Relaxed point defects in ZnBe2Te3 (Cc)

Each is one defect in a periodic cell, named by the atoms that it adds and removes. Nearby atoms may have rearranged, and its site needn't be the most stable one. Unless it was free, the lattice is the bulk crystal's, which may come from another functional.

Al in place of one Be atom (AlBe15Te24Zn8, charge +1), loosely relaxed in r2SCAN:
48
Lattice="-5.8902 6.1681 6.7057 -5.8902 -6.1681 6.7057 8.3254 6.1681 6.7013" pbc="T T T"
Te 0.111 1.034 2.566
Zn -1.214 -1.108 3.377
Te -4.638 -2.954 5.838
Te -4.813 1.025 5.805
Te -4.652 5.006 5.94
Te -1.107 -1.159 5.974
Te -1.087 3.199 5.966
Te 2.445 5.012 5.972
Zn -2.365 1.001 6.73
Be 4.768 5.138 6.707
Be -2.359 5.182 6.738
Be 1.272 3.029 6.755
Te -5.905 -0.902 9.141
Te -2.262 -3.221 9.197
Te 1.312 2.949 9.21
Te -5.817 2.967 9.184
Te -2.402 5.149 9.19
Te 4.673 5.158 9.168
Te -2.269 1.169 9.33
Te 1.257 7.319 9.31
Zn 0.077 5.103 10.047
Al -7.049 -3.041 10.064
Zn -3.418 -1.053 10.079
Be 0.049 1.025 10.063
Be -7.082 1.071 10.086
Be -3.513 3.138 10.069
Be 3.612 3.131 10.07
Be -3.463 7.178 10.09
Be 3.56 7.161 10.059
Te -7.148 1.018 12.536
Te -0.043 1.009 12.523
Te -3.442 3.208 12.529
Te -3.587 7.178 12.536
Te 0.127 9.383 12.537
Te 0.112 5.016 12.663
Zn 2.444 1.053 13.324
Zn -4.665 1.054 13.401
Be -8.227 3.037 13.435
Be -1.13 3.041 13.356
Be -4.673 5.142 13.419
Be 2.433 5.15 13.363
Zn -1.1 7.228 13.387
Be 2.426 9.214 13.411
Te -1.155 2.96 15.84
Te -4.776 5.156 15.875
Te -1.052 7.332 16.007
Zn -2.312 5.166 16.743
Be -5.843 3.131 16.778

Al in place of one Be atom (AlBe15Te24Zn8, charge -1), relaxed in r2SCAN:
48
Lattice="-5.8902 6.1681 6.7057 -5.8902 -6.1681 6.7057 8.3254 6.1681 6.7013" pbc="T T T"
Te 0.03 1.178 2.624
Zn -1.151 -1.059 3.343
Be -1.27 3.099 3.432
Te -4.629 -3.075 5.74
Te -4.818 1.132 5.703
Te -1.103 3.197 5.884
Te 2.459 5.009 5.888
Te -1.11 -1.152 5.959
Te -4.674 5.032 5.962
Be 1.225 3.056 6.698
Be -2.359 5.145 6.721
Be 4.753 5.134 6.677
Zn -2.366 1.061 6.756
Al -4.304 -0.965 7.353
Te 4.697 5.157 9.146
Te -2.234 -3.269 9.232
Te -5.834 2.934 9.186
Te 1.277 2.986 9.163
Te -2.472 5.158 9.173
Te 1.239 7.292 9.286
Te -6.172 -1.015 9.353
Te -2.232 1.232 9.386
Zn -3.515 -1.037 9.895
Be 3.586 3.127 9.977
Be 3.569 7.198 9.967
Be -7.156 1.055 10.119
Be 0.076 1.061 10.083
Be -3.527 3.153 10.093
Zn -0.01 5.103 10.121
Be -3.533 7.181 10.086
Be 0.065 9.27 10.075
Te -0.05 1.021 12.534
Te -3.596 7.181 12.54
Te 0.116 9.36 12.538
Te -7.147 1.014 12.561
Te -3.461 3.207 12.552
Te 0.176 4.973 12.669
Zn -1.071 7.12 13.333
Zn -4.658 1.022 13.376
Zn 2.409 1.046 13.419
Be -8.236 3.017 13.443
Be -1.134 3.1 13.368
Be -4.684 5.148 13.415
Be 2.421 9.229 13.409
Te -1.091 2.954 15.851
Te -4.786 5.157 15.881
Te -1.102 7.323 15.967
Zn -2.302 5.114 16.738

Al in place of one Be atom (AlBe15Te24Zn8, atomic moments summing to 0.4 μB), loosely relaxed in r2SCAN:
48
Lattice="-5.8902 6.1681 6.7057 -5.8902 -6.1681 6.7057 8.3254 6.1681 6.7013" pbc="T T T"
Te 0.053 1.151 2.608
Zn -1.183 -1.061 3.344
Te -4.794 1.032 5.771
Te -4.609 -2.959 5.856
Te -4.623 5.002 5.933
Te -1.106 -1.153 5.958
Te 2.464 5.007 5.979
Te -0.985 3.2 6.105
Zn -2.344 1.025 6.729
Be 4.779 5.135 6.713
Be 1.318 3.026 6.837
Be -2.327 5.156 6.753
Te -5.839 -0.872 9.112
Te -2.256 -3.224 9.2
Te -5.832 2.98 9.155
Te 4.682 5.139 9.172
Te -2.447 5.17 9.199
Te -2.257 1.181 9.333
Te 1.356 2.939 9.275
Te 1.214 7.285 9.304
Be -3.546 3.143 10.034
Be 3.513 7.138 10.01
Zn -3.406 -1.046 10.074
Be 0.061 1.021 10.067
Be -7.06 1.055 10.06
Be 3.653 3.106 10.104
Zn 0.032 5.077 10.059
Be -3.518 7.207 10.098
Al -7.217 -2.879 10.16
Te -7.14 1.004 12.521
Te -0.02 0.995 12.519
Te -3.482 3.213 12.478
Te 0.131 9.373 12.528
Te -3.578 7.185 12.552
Te 0.124 4.998 12.674
Be -1.186 3.015 13.286
Zn 2.465 1.049 13.37
Zn -4.661 1.054 13.393
Be -8.204 3.035 13.436
Be -4.682 5.147 13.409
Be 2.468 5.162 13.364
Zn -1.089 7.215 13.393
Be 2.437 9.216 13.389
Te -1.285 2.885 15.699
Te -4.781 5.15 15.866
Te -1.041 7.29 16.016
Zn -2.296 5.096 16.723
Be -5.848 3.121 16.768

Al in place of one Be atom (AlBe15Te24Zn8, charge +1), relaxed in HSE06:
48
Lattice="-5.8902 6.1681 6.7057 -5.8902 -6.1681 6.7057 8.3254 6.1681 6.7013" pbc="T T T"
Te 0.131 1.02 2.563
Zn -1.212 -1.123 3.374
Te -4.629 -2.94 5.833
Te -4.827 1.022 5.804
Te -1.099 -1.174 5.983
Te -1.081 3.216 5.982
Te -4.649 4.99 5.962
Te 2.453 5.003 5.984
Zn -2.365 0.999 6.727
Be 4.768 5.138 6.709
Be -2.363 5.188 6.741
Be 1.279 3.024 6.753
Te -5.91 -0.875 9.127
Te -2.248 -3.232 9.189
Te 1.316 2.937 9.201
Te -5.804 2.951 9.176
Te -2.42 5.153 9.186
Te 4.661 5.156 9.164
Te -2.266 1.178 9.336
Te 1.261 7.33 9.32
Zn 0.071 5.098 10.043
Al -7.049 -3.034 10.063
Zn -3.421 -1.061 10.079
Be 0.046 1.027 10.062
Be -7.087 1.081 10.089
Be -3.511 3.14 10.068
Be 3.608 3.134 10.07
Be -3.457 7.183 10.094
Be 3.554 7.154 10.063
Te -7.156 1.019 12.534
Te -0.055 1.006 12.516
Te -3.434 3.224 12.522
Te -3.596 7.173 12.535
Te 0.134 9.398 12.533
Te 0.116 5.004 12.668
Zn 2.445 1.056 13.315
Zn -4.662 1.062 13.401
Be -8.227 3.033 13.433
Be -1.129 3.037 13.35
Be -4.673 5.14 13.421
Be 2.43 5.148 13.358
Zn -1.098 7.233 13.389
Be 2.424 9.207 13.411
Te -1.173 2.949 15.832
Te -4.787 5.159 15.873
Te -1.049 7.347 16.017
Be -5.839 3.135 16.779
Zn -2.316 5.171 16.758

Al in place of one Be atom (AlBe15Te24Zn8, atomic moments summing to 0.4 μB), relaxed in HSE06:
48
Lattice="-5.8902 6.1681 6.7057 -5.8902 -6.1681 6.7057 8.3254 6.1681 6.7013" pbc="T T T"
Te 0.062 1.156 2.613
Zn -1.181 -1.056 3.351
Te -4.802 1.031 5.765
Te -4.601 -2.949 5.851
Te -4.617 4.985 5.941
Te -1.101 -1.168 5.973
Te 2.473 4.996 5.991
Te -0.98 3.218 6.134
Zn -2.342 1.026 6.733
Be 4.781 5.133 6.711
Be 1.326 3.021 6.842
Be -2.331 5.162 6.763
Te -5.847 -0.851 9.097
Te -5.827 2.974 9.147
Te -2.248 -3.232 9.193
Te 4.67 5.133 9.164
Te -2.463 5.178 9.203
Te -2.254 1.193 9.345
Te 1.363 2.928 9.27
Te 1.218 7.295 9.309
Be -3.547 3.147 10.031
Be 3.51 7.132 10.009
Zn -3.407 -1.049 10.077
Be 0.062 1.018 10.063
Be -7.061 1.063 10.06
Be 3.653 3.106 10.105
Zn 0.03 5.075 10.054
Be -3.52 7.215 10.103
Al -7.237 -2.859 10.176
Te -7.148 1.003 12.518
Te -0.032 0.988 12.506
Te -3.472 3.225 12.467
Te 0.141 9.385 12.522
Te -3.586 7.179 12.554
Te 0.129 4.982 12.675
Be -1.184 3.005 13.278
Zn 2.462 1.048 13.371
Zn -4.658 1.057 13.39
Be -8.203 3.028 13.434
Be -4.682 5.141 13.411
Be 2.469 5.161 13.356
Zn -1.085 7.213 13.392
Be 2.44 9.21 13.386
Te -1.297 2.87 15.685
Te -4.792 5.148 15.863
Te -1.035 7.306 16.021
Zn -2.293 5.094 16.719
Be -5.847 3.122 16.768

Al in place of one Be atom (AlBe15Te24Zn8, charge -1), loosely relaxed in HSE06:
48
Lattice="-5.8902 6.1681 6.7057 -5.8902 -6.1681 6.7057 8.3254 6.1681 6.7013" pbc="T T T"
Te 0.04 1.268 2.682
Zn -1.04 -1.01 3.259
Te -4.599 -3.002 5.811
Te -4.792 1.009 5.76
Te -1.089 -1.193 5.924
Te -4.652 4.983 5.954
Te 2.487 4.98 5.968
Te -0.967 3.169 6.086
Be -5.818 -1.046 6.628
Zn -2.32 0.999 6.698
Be -5.871 3.016 6.702
Be 4.795 5.114 6.708
Zn -5.856 -5.141 6.812
Be 1.334 2.995 6.804
Be -2.323 5.1 6.753
Te -5.758 -0.947 9.04
Te -2.225 -3.294 9.173
Te -5.818 2.902 9.159
Te 1.361 2.915 9.238
Te -2.451 5.139 9.208
Te 4.736 5.132 9.165
Te -2.232 1.168 9.325
Te 1.253 7.265 9.315
Zn -3.355 -1.091 10.045
Be -3.535 3.103 10.03
Zn 0.028 5.051 10.044
Be 3.564 7.137 10.007
Be -3.571 7.154 10.043
Be -7.072 0.916 10.054
Be 0.062 1.012 10.071
Be 3.666 3.115 10.058
Be 0.051 9.249 10.052
Al -7.89 -1.669 10.606
Te -7.132 0.977 12.541
Te -0.011 0.978 12.516
Te -3.451 3.194 12.483
Te -3.596 7.145 12.521
Te 0.156 9.357 12.516
Te 0.153 4.972 12.667
Be -1.147 3 13.313
Zn -4.643 1.036 13.398
Be -8.192 3.02 13.414
Be -4.69 5.115 13.403
Zn -1.099 7.192 13.359
Te -1.226 2.866 15.719
Te -4.837 5.129 15.852
Te -1.067 7.296 15.984
Zn -2.339 5.074 16.707
